Relaxed structures: I41/amd Sn(100) on Pm-3m VTc(110)

4 cells of Sn(100) on 6 of VTc(110), with [010] along [001]; the film is strained by +2.9% and +0.0% in the plane and −1.6% along its normal. The learned potential PET-MAD placed the film on the substrate, for up to three pairs of terminations. DFT then relaxed up to 6 Å on each side of the interface, with the rest of the substrate held and the rest of the film rigid, and the same atoms of each slab alone.

The strained slab of I41/amd Sn(100) alone (Sn32), relaxed in r2SCAN+rVV10:
32
Lattice="6.0062 0 0 0 12.7411 0 0 0 21.6" pbc="T T F"
Sn 4.079 2.648 6.671
Sn 1.076 2.677 6.673
Sn 4.077 5.835 6.675
Sn 1.073 5.861 6.67
Sn 1.076 9.047 6.672
Sn 4.079 9.02 6.673
Sn 1.079 12.232 6.675
Sn 4.082 12.206 6.67
Sn 1.08 1.043 9.379
Sn 4.083 1.099 9.376
Sn 1.077 4.229 9.377
Sn 4.08 4.284 9.378
Sn 1.078 7.412 9.377
Sn 4.08 7.47 9.38
Sn 1.081 10.598 9.379
Sn 4.084 10.656 9.377
Sn 4.082 2.54 12.264
Sn 1.077 2.778 12.264
Sn 4.082 5.725 12.264
Sn 1.077 5.963 12.264
Sn 4.082 8.91 12.264
Sn 1.077 9.148 12.264
Sn 4.082 12.096 12.264
Sn 1.077 12.334 12.264
Sn 1.072 1.07 14.967
Sn 4.074 1.059 14.964
Sn 4.074 4.244 14.964
Sn 1.072 4.255 14.967
Sn 1.072 7.44 14.967
Sn 4.074 7.43 14.964
Sn 1.072 10.626 14.967
Sn 4.074 10.615 14.964
